Relaxed structures from a DFT study of Re on W's site in free-standing monolayer WSe2 (2H) under 2% biaxial tension

They can include metastable forms and reference structures, such as a clean host or a free molecule. Learned potentials proposed many of the starting structures, and made any amorphous part.

A slab (ReSe72W35, charge -2, net moment 1 μB), relaxed in r2SCAN+rVV10:
108
Lattice="20.191 0 0 -10.0955 17.4859 0 0 0 19" pbc="T T F"
Se 0.001 2.047 7.803
Se 10.096 13.54 7.846
Se -6.714 13.581 7.833
Se 6.714 13.581 7.833
Se 3.339 1.948 7.864
Se 6.714 1.94 7.866
Se 10.096 1.939 7.863
Se 13.477 1.94 7.865
Se 16.853 1.948 7.864
Se 8.41 4.848 7.864
Se 11.782 4.848 7.864
Se -1.682 4.893 7.863
Se 1.683 4.893 7.863
Se 5.039 4.856 7.862
Se 15.153 4.856 7.862
Se -3.363 7.786 7.858
Se 0 7.797 7.858
Se 3.363 7.786 7.858
Se 6.725 7.762 7.863
Se 10.096 7.757 7.86
Se 13.467 7.763 7.863
Se -5.043 10.683 7.861
Se -1.681 10.699 7.861
Se 1.682 10.699 7.861
Se 5.044 10.683 7.861
Se 8.402 10.665 7.869
Se 11.79 10.665 7.869
Se -3.37 13.608 7.868
Se 0 13.61 7.86
Se 3.371 13.607 7.868
Se -8.504 16.494 7.942
Se -5.082 16.515 7.864
Se -1.693 16.52 7.865
Se 1.693 16.519 7.865
Se 5.083 16.515 7.864
Se 8.505 16.494 7.942
W 3.339 0.007 9.5
W 6.71 -0.001 9.5
W 10.096 0.001 9.5
W 13.482 -0.001 9.5
W 16.853 0.006 9.5
Re 0.001 0.257 9.5
W 1.648 2.95 9.5
W 5.027 2.914 9.5
W 8.407 2.906 9.5
W 11.784 2.905 9.5
W 15.164 2.914 9.5
W -1.647 2.95 9.5
W 6.724 5.821 9.5
W 10.096 5.82 9.5
W 13.468 5.821 9.5
W -3.365 5.851 9.5
W 0 5.863 9.5
W 3.366 5.851 9.5
W -5.042 8.742 9.5
W 5.042 8.742 9.5
W 8.413 8.72 9.5
W 11.779 8.72 9.5
W -1.683 8.757 9.5
W 1.684 8.757 9.5
W 10.096 11.632 9.5
W -6.713 11.666 9.5
W -3.365 11.659 9.5
W 0 11.672 9.5
W 3.366 11.659 9.5
W 6.713 11.665 9.5
W 8.407 14.432 9.5
W 11.784 14.432 9.5
W -5.072 14.564 9.5
W -1.681 14.576 9.5
W 1.682 14.576 9.5
W 5.072 14.564 9.5
Se 3.338 1.948 11.137
Se 6.714 1.94 11.135
Se 10.096 1.939 11.137
Se 13.477 1.94 11.135
Se 16.853 1.947 11.136
Se 8.41 4.848 11.136
Se 11.782 4.848 11.136
Se -1.683 4.893 11.137
Se 1.683 4.893 11.137
Se 5.039 4.856 11.138
Se 15.153 4.856 11.138
Se -3.363 7.786 11.142
Se 0 7.797 11.142
Se 3.363 7.786 11.142
Se 6.725 7.763 11.137
Se 10.096 7.757 11.14
Se 13.467 7.763 11.137
Se -5.043 10.683 11.139
Se -1.681 10.699 11.139
Se 1.682 10.699 11.139
Se 5.044 10.683 11.139
Se 8.402 10.665 11.131
Se 11.79 10.665 11.131
Se -3.37 13.607 11.132
Se 0 13.61 11.14
Se 3.371 13.607 11.132
Se -8.504 16.494 11.058
Se -5.082 16.515 11.136
Se -1.693 16.519 11.135
Se 1.693 16.519 11.135
Se 5.083 16.515 11.136
Se 8.505 16.495 11.057
Se 0 2.047 11.197
Se 10.096 13.54 11.154
Se -6.714 13.581 11.167
Se 6.714 13.581 11.167

A slab (ReSe72W35, charge -2, net moment 1 μB), relaxed in r2SCAN+rVV10:
108
Lattice="20.191 0 0 -10.0955 17.4859 0 0 0 19" pbc="T T F"
Se 16.776 1.975 7.846
Se -1.688 4.883 7.833
Se -8.319 16.464 7.801
Se 5.026 16.512 7.833
Se -0.061 1.875 7.943
Se 3.358 1.919 7.864
Se 6.727 1.937 7.862
Se 10.088 1.944 7.863
Se 13.439 1.945 7.869
Se 1.669 4.828 7.864
Se 5.04 4.846 7.866
Se 8.406 4.86 7.864
Se 11.768 4.866 7.86
Se 15.133 4.88 7.869
Se -3.363 7.779 7.861
Se 0.006 7.765 7.868
Se 3.367 7.762 7.865
Se 6.73 7.775 7.863
Se 10.092 7.781 7.864
Se 13.458 7.783 7.863
Se -5.031 10.682 7.858
Se -1.668 10.682 7.861
Se 1.694 10.683 7.86
Se 5.06 10.694 7.865
Se 8.422 10.703 7.866
Se 11.784 10.697 7.862
Se -6.696 13.584 7.863
Se -3.34 13.589 7.858
Se 0.014 13.594 7.861
Se 3.377 13.603 7.868
Se 6.752 13.632 7.864
Se 10.116 13.623 7.864
Se -5.013 16.498 7.863
Se -1.668 16.507 7.858
Se 1.681 16.514 7.86
Se 8.445 16.607 7.943
W 16.705 0.067 9.5
W 1.677 2.89 9.5
W 5.04 2.898 9.501
W 8.405 2.914 9.5
W 11.761 2.927 9.5
W 15.123 2.929 9.5
W 18.392 2.991 9.5
W -3.347 5.842 9.5
W -0.016 5.813 9.5
W 3.356 5.813 9.501
W 6.723 5.83 9.501
W 10.091 5.835 9.5
W 13.444 5.842 9.5
W -1.679 8.744 9.5
W 1.69 8.743 9.5
W 5.051 8.744 9.5
W -5.043 8.75 9.5
W 8.411 8.754 9.5
W 11.777 8.755 9.5
W -6.708 11.647 9.5
W -3.351 11.651 9.5
W 0.015 11.652 9.5
W 3.372 11.656 9.5
W 6.743 11.678 9.5
W 10.109 11.677 9.5
W -8.361 14.587 9.5
W -5.014 14.556 9.5
W -1.667 14.567 9.5
W 1.687 14.573 9.5
W 5.057 14.598 9.5
W 8.435 14.594 9.5
Re -9.866 17.358 9.5
W -6.715 17.438 9.5
W -3.342 17.477 9.5
W -0.001 17.483 9.5
W 3.366 17.468 9.5
Se -0.061 1.875 11.057
Se 3.358 1.919 11.137
Se 6.727 1.937 11.139
Se 10.088 1.944 11.137
Se 13.439 1.945 11.131
Se 1.669 4.828 11.136
Se 5.04 4.846 11.135
Se 8.406 4.86 11.137
Se 11.769 4.866 11.141
Se 15.133 4.88 11.131
Se -3.363 7.779 11.14
Se 0.006 7.765 11.132
Se 3.367 7.762 11.136
Se 6.73 7.775 11.138
Se 10.092 7.781 11.137
Se 13.458 7.783 11.137
Se -5.032 10.682 11.142
Se -1.668 10.682 11.139
Se 1.694 10.683 11.14
Se 5.06 10.694 11.135
Se 8.422 10.703 11.135
Se 11.784 10.697 11.138
Se -6.696 13.584 11.137
Se -3.34 13.589 11.142
Se 0.014 13.594 11.139
Se 3.377 13.603 11.132
Se 6.752 13.632 11.136
Se 10.116 13.623 11.136
Se -5.013 16.498 11.137
Se -1.668 16.507 11.142
Se 1.681 16.514 11.139
Se 8.445 16.607 11.057
Se 16.776 1.975 11.154
Se -1.688 4.883 11.167
Se -8.319 16.464 11.199
Se 5.026 16.512 11.167

A slab (ReSe72W35, charge -2, net moment 3 μB), relaxed in r2SCAN+rVV10:
108
Lattice="20.191 0 0 -10.0955 17.4859 0 0 0 19" pbc="T T F"
Se 0 2.028 7.82
Se -6.722 13.592 7.847
Se 6.723 13.591 7.848
Se 3.358 1.943 7.864
Se 6.724 1.94 7.868
Se 10.096 1.942 7.865
Se 13.468 1.94 7.867
Se 16.834 1.944 7.864
Se -1.684 4.88 7.866
Se 1.685 4.879 7.867
Se 5.047 4.859 7.862
Se 8.412 4.855 7.863
Se 11.78 4.856 7.863
Se 15.145 4.859 7.862
Se -3.366 7.782 7.863
Se 0.001 7.791 7.86
Se 3.367 7.781 7.863
Se 6.73 7.77 7.862
Se 10.096 7.767 7.863
Se 13.462 7.771 7.862
Se -5.047 10.688 7.862
Se -1.682 10.695 7.861
Se 1.683 10.695 7.861
Se 5.047 10.687 7.862
Se 8.41 10.676 7.863
Se 11.782 10.677 7.863
Se -3.367 13.604 7.866
Se 0 13.605 7.863
Se 3.367 13.603 7.865
Se 10.096 13.574 7.858
Se -8.467 16.526 7.922
Se -5.056 16.508 7.857
Se -1.685 16.516 7.863
Se 1.686 16.516 7.863
Se 5.056 16.508 7.857
Se 8.463 16.524 7.919
W 3.382 0.005 9.501
W 16.81 0.005 9.5
Re -0.005 0.186 9.5
W -1.671 2.933 9.5
W 1.673 2.931 9.5
W 5.039 2.918 9.501
W 8.41 2.914 9.5
W 11.782 2.914 9.5
W 15.153 2.918 9.5
W -3.369 5.841 9.5
W 3.37 5.84 9.501
W 6.729 5.829 9.5
W 10.096 5.825 9.5
W 13.463 5.83 9.5
W 0 5.856 9.5
W -5.05 8.747 9.5
W 5.05 8.747 9.5
W 8.412 8.736 9.5
W 11.78 8.736 9.5
W -1.683 8.756 9.5
W 1.684 8.756 9.5
W 10.096 11.641 9.5
W -6.726 11.659 9.5
W -3.365 11.66 9.5
W 0 11.663 9.5
W 3.365 11.66 9.5
W 6.727 11.658 9.5
W 8.408 14.501 9.5
W 11.785 14.501 9.5
W -5.057 14.569 9.501
W -1.682 14.575 9.5
W 1.683 14.575 9.5
W 5.057 14.569 9.5
W -3.374 17.476 9.501
W 0 17.484 9.5
W 3.375 17.476 9.5
Se 3.358 1.943 11.137
Se 6.724 1.94 11.133
Se 10.096 1.942 11.135
Se 13.468 1.94 11.133
Se 16.834 1.944 11.136
Se -1.684 4.88 11.134
Se 1.685 4.879 11.134
Se 5.047 4.859 11.139
Se 8.412 4.856 11.137
Se 11.78 4.856 11.137
Se 15.145 4.859 11.138
Se -3.366 7.782 11.138
Se 0 7.791 11.14
Se 3.367 7.782 11.138
Se 6.73 7.77 11.138
Se 10.096 7.767 11.138
Se 13.462 7.77 11.138
Se -5.047 10.687 11.138
Se -1.682 10.695 11.139
Se 1.683 10.695 11.139
Se 5.047 10.687 11.138
Se 8.41 10.676 11.138
Se 11.782 10.677 11.138
Se -3.366 13.603 11.135
Se 0 13.605 11.138
Se 3.367 13.603 11.135
Se 10.095 13.573 11.143
Se -8.468 16.526 11.078
Se -5.056 16.508 11.144
Se -1.685 16.516 11.138
Se 1.686 16.516 11.138
Se 5.056 16.508 11.143
Se 8.463 16.524 11.082
Se 0 2.028 11.18
Se -6.722 13.591 11.154
Se 6.723 13.592 11.152

A slab (ReSe72W35, charge -2, net moment 1 μB), relaxed in r2SCAN+rVV10:
108
Lattice="20.191 0 0 -10.0955 17.4859 0 0 0 19" pbc="T T F"
Se 16.774 1.969 7.846
Se -1.69 4.876 7.833
Se -8.321 16.458 7.801
Se 5.024 16.505 7.833
Se -0.062 1.869 7.942
Se 3.357 1.913 7.864
Se 6.725 1.931 7.862
Se 10.086 1.938 7.863
Se 13.438 1.939 7.869
Se 1.667 4.822 7.864
Se 5.038 4.84 7.865
Se 8.405 4.854 7.864
Se 11.767 4.86 7.86
Se 15.132 4.874 7.869
Se -3.364 7.772 7.86
Se 0.005 7.759 7.868
Se 3.365 7.756 7.865
Se 6.728 7.769 7.863
Se 10.091 7.775 7.864
Se 13.457 7.777 7.863
Se -5.033 10.676 7.858
Se -1.67 10.676 7.861
Se 1.692 10.677 7.86
Se 5.058 10.688 7.865
Se 8.42 10.697 7.865
Se 11.783 10.691 7.862
Se -6.698 13.577 7.862
Se -3.342 13.583 7.858
Se 0.012 13.588 7.861
Se 3.375 13.597 7.868
Se 6.75 13.626 7.864
Se 10.114 13.618 7.864
Se -5.016 16.492 7.863
Se -1.67 16.501 7.858
Se 1.679 16.508 7.861
Se 8.443 16.601 7.943
W 16.702 0.061 9.5
W 1.676 2.883 9.5
W 5.038 2.892 9.5
W 8.404 2.908 9.5
W 11.759 2.921 9.5
W 15.122 2.923 9.5
W 18.391 2.984 9.5
W -3.348 5.835 9.5
W -0.017 5.807 9.5
W 3.355 5.806 9.5
W 6.721 5.824 9.5
W 10.089 5.829 9.5
W 13.442 5.836 9.5
W -5.044 8.744 9.5
W -1.68 8.737 9.5
W 1.688 8.737 9.5
W 5.05 8.738 9.5
W 8.409 8.748 9.5
W 11.776 8.749 9.5
W -6.71 11.641 9.5
W -3.352 11.645 9.5
W 0.013 11.646 9.5
W 3.37 11.65 9.5
W 6.741 11.672 9.5
W 10.107 11.672 9.5
W -5.016 14.55 9.5
W -8.363 14.581 9.5
W -1.669 14.561 9.5
W 1.685 14.567 9.5
W 5.055 14.592 9.5
W 8.433 14.588 9.5
Re -9.869 17.353 9.5
W -6.717 17.433 9.5
W -3.344 17.471 9.5
W -0.003 17.477 9.5
W 3.365 17.462 9.5
Se -0.062 1.869 11.058
Se 3.357 1.913 11.136
Se 6.725 1.931 11.138
Se 10.086 1.938 11.137
Se 13.438 1.939 11.131
Se 1.667 4.822 11.136
Se 5.038 4.84 11.134
Se 8.405 4.854 11.136
Se 11.767 4.86 11.14
Se 15.132 4.874 11.131
Se -3.364 7.772 11.139
Se 0.005 7.759 11.132
Se 3.365 7.756 11.135
Se 6.728 7.769 11.137
Se 10.091 7.775 11.136
Se 13.457 7.777 11.137
Se -5.033 10.676 11.142
Se -1.67 10.676 11.139
Se 1.692 10.677 11.14
Se 5.058 10.688 11.135
Se 8.42 10.697 11.134
Se 11.783 10.691 11.138
Se -6.698 13.577 11.137
Se -3.342 13.583 11.142
Se 0.012 13.588 11.139
Se 3.375 13.597 11.132
Se 6.75 13.626 11.136
Se 10.114 13.618 11.136
Se -5.016 16.492 11.137
Se -1.67 16.501 11.142
Se 1.679 16.508 11.139
Se 8.443 16.6 11.057
Se 16.774 1.969 11.154
Se -1.69 4.876 11.167
Se -8.321 16.458 11.199
Se 5.024 16.505 11.167

A slab (ReSe72W35, charge +1), relaxed in HSE06:
108
Lattice="20.1177 0 0 -10.0589 17.4225 0 0 0 19" pbc="T T F"
Se 0 1.921 7.875
Se 3.352 1.937 7.859
Se 6.706 1.939 7.859
Se 10.059 1.939 7.86
Se 13.412 1.939 7.861
Se 16.765 1.937 7.861
Se -1.675 4.841 7.86
Se 1.675 4.841 7.859
Se 5.031 4.841 7.859
Se 8.383 4.842 7.86
Se 11.735 4.842 7.86
Se 15.087 4.841 7.86
Se -3.354 7.743 7.861
Se 0 7.745 7.86
Se 3.354 7.744 7.861
Se 6.707 7.745 7.86
Se 10.059 7.745 7.86
Se 13.411 7.745 7.86
Se -5.031 10.649 7.861
Se -1.677 10.648 7.861
Se 1.677 10.648 7.861
Se 5.031 10.649 7.861
Se 8.383 10.649 7.86
Se 11.734 10.649 7.86
Se -6.705 13.554 7.86
Se -3.352 13.552 7.86
Se 0 13.553 7.861
Se 3.353 13.552 7.861
Se 6.705 13.554 7.861
Se 10.059 13.554 7.86
Se -8.397 16.465 7.875
Se -5.03 16.455 7.859
Se -1.677 16.458 7.861
Se 1.678 16.458 7.862
Se 5.03 16.455 7.861
Se 8.396 16.465 7.876
Re 0 0.002 9.5
W 3.35 -0.001 9.499
W 6.703 0.004 9.499
W 10.059 0.005 9.5
W 13.415 0.004 9.501
W 16.768 -0.001 9.501
W -1.672 2.903 9.5
W 1.672 2.903 9.499
W 5.028 2.905 9.499
W 8.382 2.906 9.499
W 11.735 2.906 9.5
W 15.089 2.905 9.501
W 0 5.808 9.499
W 3.354 5.805 9.499
W 6.706 5.809 9.499
W 10.059 5.81 9.5
W 13.412 5.809 9.5
W 16.764 5.805 9.5
W -5.031 8.712 9.5
W -1.677 8.711 9.5
W 1.677 8.711 9.5
W 5.032 8.712 9.5
W 8.383 8.713 9.5
W 11.735 8.713 9.5
W -6.709 11.618 9.5
W -3.354 11.617 9.5
W 0 11.617 9.5
W 3.355 11.617 9.5
W 6.71 11.619 9.5
W 10.059 11.619 9.5
W -8.382 14.525 9.5
W -5.03 14.521 9.499
W -1.677 14.521 9.5
W 1.677 14.521 9.501
W 5.03 14.521 9.501
W 8.382 14.525 9.5
Se 0 1.921 11.125
Se 3.353 1.937 11.139
Se 6.706 1.939 11.139
Se 10.059 1.939 11.14
Se 13.412 1.939 11.141
Se 16.766 1.937 11.14
Se -1.675 4.841 11.14
Se 1.675 4.841 11.139
Se 5.031 4.841 11.139
Se 8.383 4.842 11.139
Se 11.735 4.842 11.14
Se 15.087 4.841 11.141
Se -3.354 7.743 11.138
Se 0 7.745 11.14
Se 3.354 7.743 11.138
Se 6.707 7.744 11.139
Se 10.059 7.745 11.14
Se 13.411 7.745 11.14
Se -5.031 10.649 11.139
Se -1.677 10.648 11.139
Se 1.677 10.648 11.139
Se 5.031 10.648 11.139
Se 8.384 10.648 11.14
Se 11.735 10.649 11.14
Se -6.705 13.554 11.14
Se -3.353 13.552 11.139
Se 0 13.553 11.139
Se 3.352 13.552 11.14
Se 6.705 13.554 11.141
Se 10.059 13.554 11.14
Se -8.396 16.465 11.124
Se -5.03 16.455 11.14
Se -1.677 16.458 11.138
Se 1.677 16.458 11.139
Se 5.03 16.455 11.141
Se 8.397 16.465 11.124

A slab (ReSe72W35, net moment 1 μB), relaxed in HSE06:
108
Lattice="20.1177 0 0 -10.0589 17.4225 0 0 0 19" pbc="T T F"
Se 16.728 1.957 7.848
Se -1.683 4.851 7.848
Se -8.318 16.418 7.835
Se 5.017 16.455 7.847
Se -0.033 1.881 7.915
Se 3.348 1.921 7.865
Se 6.705 1.932 7.86
Se 10.052 1.936 7.86
Se 13.394 1.939 7.861
Se 1.668 4.819 7.861
Se 5.024 4.832 7.865
Se 8.376 4.84 7.862
Se 11.726 4.844 7.859
Se 15.078 4.853 7.861
Se -3.352 7.745 7.857
Se 0.003 7.736 7.864
Se 3.354 7.735 7.863
Se 6.705 7.743 7.86
Se 10.055 7.747 7.861
Se 13.408 7.749 7.86
Se -5.02 10.642 7.859
Se -1.667 10.641 7.859
Se 1.684 10.643 7.859
Se 5.037 10.65 7.862
Se 11.738 10.65 7.858
Se 8.387 10.655 7.863
Se -6.681 13.534 7.86
Se -3.336 13.541 7.857
Se 0.009 13.546 7.859
Se 3.36 13.552 7.863
Se 6.719 13.568 7.859
Se 10.07 13.562 7.863
Se -5.003 16.442 7.861
Se -1.667 16.449 7.859
Se 1.675 16.453 7.857
Se 8.413 16.51 7.913
W 16.699 0.047 9.498
W 1.67 2.888 9.501
W 5.027 2.891 9.501
W 8.376 2.903 9.5
W 11.723 2.91 9.498
W 15.068 2.915 9.498
W 18.367 2.938 9.499
W -3.352 5.816 9.498
W -0.005 5.795 9.499
W 3.344 5.795 9.501
W 6.702 5.808 9.5
W 10.053 5.81 9.499
W 13.4 5.815 9.498
W -5.027 8.71 9.498
W -1.676 8.708 9.498
W 1.681 8.709 9.499
W 5.032 8.71 9.5
W 8.38 8.715 9.499
W 11.733 8.717 9.498
W -6.696 11.604 9.499
W -3.343 11.609 9.498
W 0.009 11.61 9.498
W 3.357 11.613 9.498
W 6.712 11.628 9.499
W 10.068 11.623 9.499
W -8.347 14.517 9.499
W -5.007 14.505 9.499
W -1.666 14.513 9.499
W 1.68 14.52 9.498
W 5.038 14.529 9.498
W 8.393 14.532 9.499
Re -9.913 17.336 9.5
W -6.687 17.393 9.5
W -3.339 17.419 9.5
W 0.002 17.421 9.498
W 3.347 17.417 9.498
Se -0.034 1.882 11.085
Se 3.348 1.921 11.137
Se 6.706 1.931 11.14
Se 10.053 1.936 11.137
Se 13.395 1.938 11.134
Se 16.727 1.957 11.148
Se 1.667 4.82 11.14
Se 5.024 4.832 11.136
Se 8.377 4.84 11.138
Se 11.727 4.844 11.138
Se -1.684 4.851 11.15
Se 15.077 4.853 11.134
Se -3.353 7.745 11.139
Se 0.003 7.737 11.134
Se 3.353 7.736 11.137
Se 6.705 7.744 11.139
Se 10.056 7.747 11.137
Se 13.408 7.748 11.136
Se -5.019 10.641 11.138
Se -1.667 10.641 11.137
Se 1.683 10.643 11.138
Se 11.739 10.649 11.139
Se 5.037 10.651 11.136
Se 8.387 10.655 11.135
Se -6.681 13.533 11.138
Se -3.336 13.541 11.14
Se 0.01 13.546 11.137
Se 3.36 13.552 11.133
Se 6.718 13.569 11.138
Se 10.069 13.561 11.135
Se -5.003 16.441 11.139
Se -1.666 16.448 11.139
Se 1.675 16.453 11.139
Se 5.016 16.455 11.149
Se 8.412 16.51 11.084
Se -8.318 16.417 11.165

A slab (ReSe72W35, net moment 1 μB), relaxed in HSE06:
108
Lattice="20.1177 0 0 -10.0589 17.4225 0 0 0 19" pbc="T T F"
Se 0.001 1.927 7.894
Se 3.36 1.939 7.858
Se 6.708 1.935 7.866
Se 10.058 1.937 7.862
Se 13.41 1.935 7.863
Se 16.759 1.941 7.855
Se -1.676 4.848 7.859
Se 1.677 4.846 7.861
Se 5.029 4.842 7.866
Se 8.382 4.84 7.863
Se 11.734 4.84 7.861
Se 15.088 4.843 7.864
Se -3.353 7.746 7.861
Se 0 7.747 7.864
Se 3.353 7.745 7.862
Se 6.706 7.742 7.863
Se 10.058 7.742 7.862
Se 13.411 7.743 7.863
Se -5.027 10.645 7.862
Se -1.676 10.647 7.861
Se 1.676 10.647 7.861
Se 5.028 10.645 7.861
Se 8.381 10.645 7.864
Se 11.738 10.645 7.865
Se -6.698 13.546 7.86
Se -3.35 13.549 7.864
Se 0 13.55 7.86
Se 3.35 13.549 7.862
Se 6.701 13.548 7.858
Se 10.061 13.542 7.856
Se -8.389 16.457 7.894
Se -5.023 16.451 7.861
Se -1.675 16.453 7.861
Se 1.674 16.454 7.86
Se 5.025 16.451 7.857
Se 8.393 16.46 7.894
Re 0.005 0 9.5
W 3.376 0.011 9.501
W 10.059 0 9.499
W 16.742 0.014 9.498
W 1.699 2.917 9.501
W 5.028 2.903 9.502
W 8.384 2.905 9.501
W 11.734 2.905 9.499
W 15.09 2.903 9.499
W 18.419 2.919 9.5
W -3.35 5.812 9.5
W 0 5.809 9.501
W 3.35 5.812 9.501
W 6.708 5.808 9.501
W 10.059 5.807 9.501
W 13.409 5.808 9.5
W -5.03 8.711 9.5
W -1.678 8.713 9.5
W 1.678 8.714 9.5
W 5.029 8.711 9.501
W 8.383 8.709 9.501
W 11.734 8.709 9.501
W -6.7 11.614 9.501
W -3.352 11.612 9.5
W 0 11.615 9.5
W 3.352 11.612 9.499
W 6.701 11.615 9.499
W 10.059 11.616 9.5
W -5.028 14.518 9.501
W -1.673 14.519 9.5
W 1.674 14.519 9.498
W 5.029 14.518 9.498
W 8.383 14.492 9.499
W 11.738 14.491 9.5
W -3.35 17.418 9.501
W 3.351 17.418 9.498
Se 0 1.926 11.106
Se 3.36 1.939 11.145
Se 6.708 1.934 11.137
Se 10.059 1.936 11.138
Se 13.41 1.934 11.134
Se 16.758 1.94 11.143
Se -1.677 4.847 11.141
Se 1.676 4.846 11.141
Se 5.03 4.842 11.138
Se 8.383 4.84 11.14
Se 11.735 4.839 11.139
Se 15.088 4.842 11.135
Se -3.353 7.746 11.139
Se 0 7.747 11.137
Se 3.353 7.746 11.139
Se 6.706 7.743 11.139
Se 10.059 7.742 11.139
Se 13.411 7.743 11.138
Se -5.027 10.645 11.139
Se -1.675 10.647 11.139
Se 1.676 10.648 11.138
Se 5.028 10.646 11.138
Se 8.38 10.646 11.136
Se 11.737 10.645 11.136
Se -6.699 13.546 11.142
Se -3.349 13.549 11.137
Se 3.351 13.55 11.134
Se 6.701 13.548 11.139
Se 10.059 13.543 11.144
Se 0.001 13.55 11.138
Se -8.389 16.458 11.107
Se -5.023 16.451 11.142
Se -1.673 16.453 11.139
Se 1.675 16.453 11.137
Se 5.024 16.451 11.138
Se 8.392 16.46 11.104

A slab (ReSe72W35, charge -1), relaxed in HSE06:
108
Lattice="20.1177 0 0 -10.0589 17.4225 0 0 0 19" pbc="T T F"
Se 0.001 2.076 7.786
Se -6.697 13.525 7.839
Se 6.697 13.526 7.839
Se 10.059 13.463 7.844
Se 3.318 1.94 7.868
Se 6.685 1.931 7.869
Se 10.059 1.93 7.864
Se 13.432 1.931 7.869
Se 16.8 1.939 7.869
Se 5.018 4.838 7.862
Se 8.377 4.826 7.866
Se 11.74 4.826 7.866
Se 15.1 4.838 7.862
Se -1.678 4.89 7.864
Se 1.678 4.89 7.864
Se 6.698 7.729 7.866
Se 10.059 7.722 7.864
Se 13.42 7.728 7.866
Se -3.351 7.762 7.863
Se 0 7.778 7.859
Se 3.351 7.762 7.863
Se -5.023 10.642 7.861
Se 5.023 10.643 7.861
Se 8.367 10.614 7.871
Se 11.751 10.613 7.871
Se -1.676 10.665 7.864
Se 1.676 10.665 7.864
Se -3.364 13.56 7.872
Se 0 13.563 7.862
Se 3.363 13.56 7.871
Se -5.075 16.457 7.863
Se -1.689 16.459 7.867
Se 1.689 16.459 7.867
Se 5.074 16.457 7.863
Se -8.501 16.433 7.956
Se 8.502 16.434 7.956
W 3.314 -0.001 9.5
W 10.059 0 9.501
W 16.804 -0.001 9.5
Re 0.001 0.317 9.499
W 5.004 2.907 9.501
W 8.377 2.892 9.502
W 11.741 2.892 9.502
W 15.114 2.907 9.501
W -1.634 2.957 9.501
W 1.635 2.957 9.501
W -3.357 5.832 9.502
W 3.357 5.832 9.502
W 6.697 5.794 9.502
W 10.059 5.791 9.503
W 13.421 5.794 9.503
W 0 5.856 9.502
W -5.025 8.713 9.503
W -1.675 8.732 9.503
W 1.675 8.732 9.503
W 5.025 8.713 9.503
W 8.379 8.681 9.503
W 11.739 8.68 9.503
W -6.686 11.608 9.503
W -3.356 11.617 9.503
W 0 11.633 9.503
W 3.356 11.617 9.503
W 6.686 11.609 9.502
W 10.059 11.567 9.502
W 8.397 14.365 9.501
W 11.721 14.365 9.501
W -5.057 14.519 9.501
W -1.678 14.525 9.502
W 1.677 14.525 9.502
W 5.057 14.52 9.501
W -3.381 17.416 9.501
W 3.38 17.415 9.501
Se -8.501 16.434 11.043
Se 8.503 16.435 11.043
Se 3.318 1.939 11.133
Se 6.685 1.93 11.133
Se 10.059 1.929 11.14
Se 13.433 1.93 11.133
Se 16.801 1.939 11.132
Se 5.018 4.837 11.142
Se 8.377 4.825 11.138
Se 11.74 4.825 11.138
Se 15.1 4.837 11.142
Se -1.677 4.888 11.139
Se 1.678 4.889 11.139
Se 6.698 7.729 11.14
Se 10.059 7.722 11.142
Se 13.42 7.728 11.14
Se -3.35 7.761 11.143
Se 0 7.777 11.147
Se 3.351 7.761 11.143
Se -5.024 10.643 11.145
Se 5.024 10.644 11.145
Se 8.367 10.614 11.134
Se 11.75 10.614 11.135
Se -1.676 10.665 11.142
Se 1.676 10.666 11.142
Se -3.364 13.561 11.133
Se 0 13.564 11.142
Se 3.364 13.561 11.132
Se -5.076 16.458 11.139
Se -1.69 16.46 11.136
Se 1.689 16.459 11.136
Se 5.075 16.458 11.139
Se 0.001 2.074 11.214
Se -6.697 13.526 11.164
Se 6.697 13.527 11.164
Se 10.059 13.464 11.159
